Relaxed structures from a DFT study of interstitial C next to interstitial C in C (Fd-3m)

They can include metastable forms, forms that only their symmetry keeps from distorting, and reference structures, such as a clean host or a free molecule. Many lattices were held, and may come from another functional. Learned potentials proposed many of the starting structures, and made any amorphous part.

A supercell with the defect (218 C atoms), relaxed in r2SCAN:
218
Lattice="0 0 10.6793 0 -10.6793 0 10.6793 0 0" pbc="T T T"
C 0.447 -10.235 0.447
C 9.334 -8.46 0.438
C 0.44 -6.675 0.446
C 7.562 -6.685 0.439
C 2.224 -4.887 0.446
C 5.785 -4.884 0.449
C 9.344 -4.899 0.444
C 0.447 -3.113 0.442
C 7.552 -10.241 0.476
C 5.782 -8.459 0.485
C 2.223 -8.438 0.474
C 4.008 -6.651 0.47
C 4.005 -3.11 0.478
C 7.571 -3.116 0.463
C 2.225 -1.328 0.482
C 9.345 -1.333 0.451
C 3.941 -10.157 0.628
C 5.85 -1.403 0.616
C 10.231 -9.346 1.33
C 1.327 -7.558 1.342
C 8.454 -7.566 1.332
C 3.115 -5.774 1.345
C 6.675 -5.784 1.331
C 10.233 -5.787 1.332
C 1.333 -4.004 1.334
C 8.458 -4.011 1.334
C 10.234 -2.226 1.333
C 3.079 -9.298 1.434
C 6.677 -9.341 1.367
C 4.894 -7.55 1.362
C 4.894 -4.01 1.355
C 6.71 -2.26 1.425
C 3.11 -2.226 1.364
C 1.323 -0.443 1.355
C 4.895 -0.441 1.441
C 8.458 -0.447 1.351
C 9.347 -10.235 2.224
C 0.44 -8.453 2.226
C 7.571 -8.449 2.233
C 2.221 -6.671 2.23
C 5.788 -6.665 2.232
C 9.345 -6.676 2.221
C 0.442 -4.899 2.221
C 4.004 -4.897 2.231
C 7.567 -4.899 2.223
C 2.219 -3.121 2.231
C 9.346 -3.12 2.221
C 0.438 -1.337 2.226
C 2.201 -10.224 2.266
C 5.791 -10.226 2.275
C 3.997 -8.425 2.272
C 5.792 -3.137 2.263
C 3.998 -1.34 2.272
C 7.585 -1.344 2.262
C 1.32 -9.344 3.132
C 4.895 -9.329 3.145
C 8.465 -9.34 3.114
C 6.681 -7.553 3.117
C 10.236 -7.565 3.111
C 3.112 -7.549 3.138
C 1.332 -5.791 3.111
C 4.895 -5.778 3.119
C 8.457 -5.785 3.11
C 3.111 -4.019 3.11
C 6.677 -4.018 3.127
C 10.231 -4.011 3.107
C 1.324 -2.232 3.111
C 4.893 -2.238 3.139
C 8.465 -2.23 3.122
C 3.101 -0.446 3.141
C 6.686 -0.443 3.14
C 10.231 -0.448 3.107
C 0.434 -10.237 3.997
C 4 -10.231 4.021
C 7.582 -10.227 4.003
C 2.22 -8.455 4.019
C 9.357 -8.451 4
C 5.793 -8.436 4.008
C 0.446 -6.68 4.004
C 4.005 -6.662 4.005
C 7.572 -6.665 4.001
C 2.219 -4.91 3.995
C 5.79 -4.893 4.008
C 9.344 -4.899 4.001
C 0.434 -3.126 3.993
C 3.998 -3.143 3.995
C 7.568 -3.122 4.004
C 2.209 -1.349 4.001
C 5.787 -1.337 4.018
C 9.348 -1.341 3.988
C 3.114 -9.351 4.908
C 6.694 -9.328 4.878
C 10.251 -9.345 4.888
C 1.339 -7.567 4.903
C 8.47 -7.555 4.882
C 4.899 -7.537 4.883
C 3.116 -5.79 4.889
C 6.678 -5.768 4.888
C 10.234 -5.792 4.89
C 1.32 -4.032 4.873
C 4.895 -4.01 4.894
C 8.451 -4.008 4.894
C 3.1 -2.275 4.856
C 6.686 -2.227 4.888
C 10.209 -2.235 4.871
C 1.303 -0.457 4.876
C 4.884 -0.443 4.898
C 8.481 -0.444 4.872
C 2.193 -3.16 5.748
C 0.394 -1.361 5.749
C 3.979 -1.4 5.72
C 7.6 -1.336 5.743
C 2.197 -10.261 5.773
C 5.81 -10.212 5.759
C 9.372 -10.229 5.76
C 0.46 -8.458 5.793
C 4.01 -8.424 5.765
C 7.593 -8.431 5.761
C 2.228 -6.675 5.787
C 9.352 -6.673 5.782
C 5.798 -6.64 5.767
C 0.436 -4.91 5.779
C 4.003 -4.909 5.769
C 7.566 -4.887 5.787
C 5.795 -3.105 5.784
C 9.333 -3.125 5.778
C 2.923 -0.654 6.545
C 8.511 -9.326 6.63
C 4.969 -9.212 6.607
C 6.718 -7.49 6.633
C 3.108 -4.041 6.633
C 1.207 -2.316 6.602
C 6.765 -0.43 6.595
C 1.354 -9.359 6.691
C 3.127 -7.553 6.677
C 10.248 -7.563 6.677
C 1.333 -5.792 6.674
C 4.901 -5.771 6.675
C 8.46 -5.777 6.676
C 6.675 -3.99 6.68
C 10.205 -4.034 6.67
C 4.906 -2.205 6.655
C 8.457 -2.223 6.667
C 10.23 -0.45 6.666
C 2.025 -1.491 7.431
C 7.651 -10.206 7.466
C 5.865 -8.338 7.47
C 0.389 -3.162 7.548
C 3.987 -3.16 7.501
C 5.915 -1.206 7.549
C 0.449 -10.242 7.568
C 2.261 -8.447 7.58
C 9.362 -8.45 7.556
C 0.451 -6.678 7.567
C 4.018 -6.663 7.573
C 7.581 -6.649 7.556
C 2.221 -4.906 7.559
C 5.786 -4.874 7.572
C 9.333 -4.902 7.563
C 7.561 -3.097 7.569
C 9.339 -1.335 7.564
C 3.715 -0.359 7.625
C 4.387 -9.886 7.757
C 6.701 -9.335 8.248
C 2.963 -2.34 8.281
C 5.625 -10.377 8.406
C 8.444 -7.577 8.445
C 1.31 -4.028 8.45
C 1.322 -0.479 8.434
C 8.456 -0.425 8.45
C 10.241 -9.344 8.456
C 3.189 -9.235 8.533
C 1.347 -7.563 8.463
C 4.933 -7.533 8.466
C 3.118 -5.778 8.46
C 6.682 -5.767 8.459
C 10.225 -5.795 8.454
C 4.88 -3.979 8.457
C 8.449 -3.997 8.457
C 6.68 -2.173 8.463
C 10.22 -2.234 8.452
C 3.784 -1.243 8.558
C 9.343 -10.233 9.344
C 0.454 -8.456 9.347
C 7.525 -8.5 9.323
C 9.335 -6.687 9.342
C 0.433 -4.906 9.344
C 4.006 -4.88 9.349
C 7.563 -4.882 9.347
C 2.205 -3.125 9.33
C 9.336 -3.113 9.349
C 0.44 -1.338 9.344
C 2.273 -10.231 9.366
C 4.028 -8.399 9.429
C 2.231 -6.666 9.358
C 5.796 -6.658 9.351
C 5.772 -3.067 9.358
C 7.554 -1.316 9.372
C 5.42 -10.605 9.752
C 4.337 -1.011 9.785
C 8.431 -9.362 10.229
C 1.346 -9.341 10.242
C 6.661 -7.585 10.23
C 10.23 -7.57 10.232
C 1.332 -5.782 10.237
C 4.898 -5.769 10.243
C 8.45 -5.788 10.232
C 3.117 -3.99 10.233
C 6.672 -3.987 10.238
C 10.231 -4.005 10.233
C 1.341 -2.216 10.232
C 8.454 -2.217 10.245
C 10.233 -0.445 10.235
C 3.125 -7.529 10.279
C 4.834 -9.349 10.386
C 4.956 -2.217 10.383
C 6.656 -0.511 10.372
C 3.121 -0.366 10.412
